Relaxed structures: Fdd2 Ag2O3(010) on F-43m ZnTe(110)

4 cells of Ag2O3(010) on 3 of ZnTe(110), with [001] along [1-1-2]; the film is strained by +2.9% and +0.6% in the plane and −1.9% along its normal. The learned potential PET-MAD placed the film on the substrate, for up to three pairs of terminations. DFT then relaxed up to 6 Å on each side of the interface, with the rest of the substrate held and the rest of the film rigid, and the same atoms of each slab alone.

The interface (56 Ag, 84 O, 27 Te and 27 Zn atoms), relaxed in r2SCAN+rVV10:
194
Lattice="4.303 6.0853 0 -8.606 6.0853 0 0 0 53.76" pbc="T T F"
Te -2.155 4.4 6.912
Te 2.148 4.4 6.912
Te -2.155 10.485 6.912
Zn -4.308 5.62 7.64
Zn -0.005 5.62 7.64
Zn -4.308 11.705 7.64
Zn -2.153 3.059 9.173
Zn 2.15 3.059 9.173
Zn -2.153 9.144 9.173
Te -0.003 1.528 9.277
Te -4.306 7.613 9.277
Te -0.003 7.614 9.277
Te -2.151 4.547 11.381
Te 2.152 4.547 11.381
Zn -4.302 6.075 11.424
Zn 0.001 6.075 11.424
Te -2.151 10.633 11.381
Zn -4.302 12.16 11.424
Te 0 1.521 13.547
Zn -2.151 3.043 13.547
Zn 2.151 3.043 13.547
Te -4.303 7.607 13.547
Te 0 7.607 13.547
Zn -2.151 9.128 13.547
Zn 0 0 15.699
Te -6.454 4.564 15.699
Te -2.151 4.564 15.699
Te 2.151 4.564 15.699
Zn -4.303 6.085 15.699
Zn 0 6.085 15.699
Te 0 1.521 17.85
Zn -2.151 3.043 17.85
Zn 2.151 3.043 17.85
Te -4.303 7.607 17.85
Te 0 7.607 17.85
Zn -2.151 9.128 17.85
Te -2.152 4.654 19.9
Zn -4.245 12.127 19.938
Te 2.148 4.613 19.966
Zn -4.38 6.057 20.022
Zn 0.002 6.167 20.068
Te -2.169 10.541 20.078
Zn -2.059 2.912 21.802
Zn -6.464 9.056 21.998
Te 0.09 1.405 22.078
Te 0.01 7.733 22.215
Te -4.355 7.442 22.312
Zn -2.281 9.05 22.324
Te -1.115 4.268 23.858
Te 3.122 4.468 24.055
O 2.366 6.275 24.34
Zn 0.387 6.332 24.427
Te -2.377 10.73 24.425
Zn -4.37 6.397 24.771
O -4.776 4.439 24.851
Zn -0.969 1.751 24.953
O -2.66 6.609 25.637
O 0.698 2.124 25.811
Ag -0.063 8.556 25.928
Ag -2.31 4.681 26.112
O -2.87 9.952 26.155
O 0.191 6.402 26.287
O -5.173 7.35 26.309
O -1.905 2.719 26.538
Ag -5.089 9.887 26.626
Ag -7.009 6.877 27.052
Ag 1.992 6.264 27.266
Ag -3.419 7.477 27.33
Ag -0.094 3.183 27.358
O -3.51 4.892 27.726
O 4.035 6.272 27.683
O -1.484 7.926 27.759
O 1.777 3.666 27.912
Ag -1.585 9.974 27.928
O -6.396 5.769 28.751
O -4.208 8.796 28.796
O -0.936 4.303 28.857
O 1.121 7.393 28.942
Ag -2.888 3.943 29.317
Ag -0.804 6.996 29.391
Ag -6.168 8.612 29.425
Ag -4.034 11.565 29.415
O -4.841 3.799 29.777
O -2.692 6.769 29.945
O 0.567 2.247 29.972
O 2.7 5.297 29.952
Ag -5.211 5.637 30.516
Ag -3.106 8.604 30.54
Ag 0.14 4.069 30.558
Ag 2.272 7.117 30.565
O -2.342 2.991 31.027
O -0.19 6.034 31.027
O -5.569 7.555 31.027
O -3.417 10.598 31.027
O -0.729 0.708 32.104
O 1.423 3.75 32.104
O -3.956 5.272 32.104
O -1.804 8.314 32.104
Ag -3.643 3.281 32.555
Ag -1.492 6.324 32.555
Ag -6.87 7.845 32.555
Ag -4.719 10.888 32.555
O -1.084 4.485 33.148
O -6.462 6.006 33.148
O 1.068 7.527 33.148
O -4.311 9.049 33.148
Ag -1.373 1.667 33.749
Ag 0.778 4.71 33.749
Ag -4.601 6.231 33.749
Ag -2.449 9.274 33.749
O 0.594 2.052 34.193
O -4.784 3.574 34.193
O 2.746 5.095 34.193
O -2.633 6.616 34.193
O -2.094 2.816 35.266
O 0.058 5.859 35.266
O -5.321 7.38 35.266
O -3.169 10.423 35.266
Ag -1.912 5.472 35.713
Ag -7.29 6.993 35.713
Ag 0.24 8.515 35.713
Ag -5.139 10.036 35.713
O -0.545 0.678 36.32
O 1.607 3.72 36.32
O -3.772 5.242 36.32
O -1.621 8.284 36.32
Ag -0.954 2.521 36.905
Ag 1.198 5.564 36.905
Ag -4.181 7.085 36.905
Ag -2.029 10.128 36.905
O -1.266 4.512 37.355
O -6.645 6.034 37.355
O 0.885 7.555 37.355
O -4.493 9.076 37.355
O 0.347 2.229 38.432
O -5.031 3.75 38.432
O 2.499 5.272 38.432
O -2.88 6.793 38.432
Ag -2.567 4.803 38.882
Ag -7.946 6.324 38.882
Ag -0.416 7.845 38.882
Ag -5.794 9.367 38.882
O -2.16 2.963 39.476
O -0.008 6.006 39.476
O -5.387 7.527 39.476
O -3.235 10.57 39.476
Ag -0.298 3.188 40.077
Ag -5.676 4.71 40.077
Ag 1.854 6.231 40.077
Ag -3.525 7.752 40.077
O -0.481 0.531 40.521
O 1.67 3.574 40.521
O -3.709 5.095 40.521
O -1.557 8.138 40.521
O -1.018 4.338 41.593
O -6.397 5.859 41.593
O 1.133 7.38 41.593
O -4.245 8.902 41.593
Ag -2.984 3.968 42.056
Ag -0.833 7.01 42.056
Ag -6.212 8.532 42.056
Ag -4.06 11.574 42.056
O 0.529 2.242 42.639
O -4.85 3.764 42.639
O 2.68 5.285 42.639
O -2.698 6.806 42.639
Ag 0.119 4.076 43.242
Ag -5.26 5.597 43.242
Ag 2.271 7.118 43.242
Ag -3.108 8.64 43.242
O -2.358 2.999 43.718
O -0.207 6.042 43.718
O -5.585 7.563 43.718
O -3.434 10.606 43.718
O -0.699 0.766 44.728
O 1.453 3.809 44.728
O -3.926 5.33 44.728
O -1.774 8.373 44.728
Ag -3.645 3.387 45.287
Ag -1.494 6.43 45.287
Ag -6.873 7.951 45.287
Ag -4.721 10.994 45.287
O -1.02 4.635 46.057
O -6.398 6.156 46.057
O 1.132 7.677 46.057
O -4.247 9.199 46.057
Ag -1.256 1.972 46.337
Ag 0.896 5.015 46.337
Ag -4.483 6.536 46.337
Ag -2.332 9.579 46.337
O 0.603 2.31 46.83
O -4.776 3.832 46.83
O 2.755 5.353 46.83
O -2.624 6.874 46.83

The strained slab of Fdd2 Ag2O3(010) alone (56 Ag and 84 O atoms), relaxed in r2SCAN+rVV10:
140
Lattice="4.303 6.0853 0 -8.606 6.0853 0 0 0 34.56" pbc="T T F"
O 0.573 2.319 6.808
O -4.791 3.848 6.814
O 2.745 5.371 6.816
O -2.649 6.88 6.811
Ag -2.393 5.008 7.297
Ag -7.765 6.534 7.295
Ag -0.221 8.062 7.304
Ag -5.601 9.584 7.308
O -2.067 3.099 7.61
O 0.103 6.154 7.612
O -5.286 7.673 7.621
O -3.135 10.711 7.603
Ag -0.205 3.272 8.328
Ag -5.581 4.797 8.331
Ag 1.958 6.323 8.333
Ag -3.426 7.837 8.33
O -0.447 0.615 8.93
O 1.698 3.654 8.922
O -3.681 5.176 8.928
O -1.522 8.217 8.921
O -1.002 4.337 9.895
O -6.38 5.859 9.898
O 1.154 7.382 9.9
O -4.224 8.903 9.897
Ag -2.954 4.011 10.402
Ag -0.799 7.054 10.4
Ag -6.179 8.576 10.4
Ag -4.028 11.619 10.404
O 0.572 2.261 10.991
O -4.809 3.781 10.994
O 2.723 5.303 10.993
O -2.654 6.825 10.99
Ag 0.141 4.087 11.55
Ag -5.239 5.608 11.552
Ag 2.293 7.13 11.553
Ag -3.085 8.651 11.551
O -2.339 3.006 12.023
O -0.188 6.048 12.023
O -5.567 7.57 12.023
O -3.415 10.613 12.023
O -0.726 0.722 13.1
O 1.425 3.765 13.1
O -3.953 5.286 13.1
O -1.802 8.329 13.1
Ag -3.641 3.296 13.55
Ag -1.489 6.339 13.55
Ag -6.868 7.86 13.55
Ag -4.716 10.903 13.55
O -1.081 4.499 14.144
O -6.46 6.021 14.144
O 1.07 7.542 14.144
O -4.309 9.063 14.144
Ag -1.371 1.682 14.745
Ag 0.78 4.725 14.745
Ag -4.598 6.246 14.745
Ag -2.447 9.289 14.745
O 0.597 2.067 15.189
O -4.782 3.588 15.189
O 2.748 5.11 15.189
O -2.631 6.631 15.189
O -2.091 2.831 16.261
O 0.06 5.874 16.261
O -5.319 7.395 16.261
O -3.167 10.438 16.261
Ag -1.909 5.487 16.708
Ag -7.288 7.008 16.708
Ag 0.242 8.529 16.708
Ag -5.137 10.051 16.708
O -0.542 0.692 17.315
O 1.609 3.735 17.315
O -3.77 5.256 17.315
O -1.618 8.299 17.315
Ag -0.951 2.536 17.9
Ag 1.2 5.579 17.9
Ag -4.179 7.1 17.9
Ag -2.027 10.143 17.9
O -1.264 4.527 18.35
O -6.642 6.048 18.35
O 0.888 7.57 18.35
O -4.491 9.091 18.35
O 0.35 2.244 19.427
O -5.029 3.765 19.427
O 2.501 5.286 19.427
O -2.878 6.808 19.427
Ag -2.565 4.817 19.878
Ag -7.944 6.339 19.878
Ag -0.414 7.86 19.878
Ag -5.792 9.381 19.878
O -2.157 2.978 20.471
O -0.006 6.021 20.471
O -5.385 7.542 20.471
O -3.233 10.585 20.471
Ag -0.295 3.203 21.072
Ag -5.674 4.725 21.072
Ag 1.856 6.246 21.072
Ag -3.523 7.767 21.072
O -0.479 0.546 21.516
O 1.672 3.588 21.516
O -3.706 5.11 21.516
O -1.555 8.152 21.516
O -1.016 4.352 22.589
O -6.394 5.874 22.589
O 1.136 7.395 22.589
O -4.243 8.916 22.589
Ag -2.982 3.982 23.052
Ag -0.831 7.025 23.052
Ag -6.209 8.546 23.052
Ag -4.058 11.589 23.052
O 0.531 2.257 23.635
O -4.848 3.779 23.635
O 2.682 5.3 23.635
O -2.696 6.821 23.635
Ag 0.121 4.09 24.238
Ag -5.257 5.612 24.238
Ag 2.273 7.133 24.238
Ag -3.106 8.654 24.238
O -2.356 3.014 24.713
O -0.204 6.056 24.713
O -5.583 7.578 24.713
O -3.432 10.62 24.713
O -0.696 0.781 25.723
O 1.455 3.824 25.723
O -3.923 5.345 25.723
O -1.772 8.388 25.723
Ag -3.643 3.402 26.283
Ag -1.492 6.445 26.283
Ag -6.87 7.966 26.283
Ag -4.719 11.009 26.283
O -1.017 4.649 27.052
O -6.396 6.171 27.052
O 1.134 7.692 27.052
O -4.245 9.213 27.052
Ag -1.253 1.987 27.332
Ag 0.898 5.029 27.332
Ag -4.481 6.551 27.332
Ag -2.329 9.594 27.332
O 0.605 2.325 27.825
O -4.773 3.846 27.825
O 2.757 5.368 27.825
O -2.622 6.889 27.825
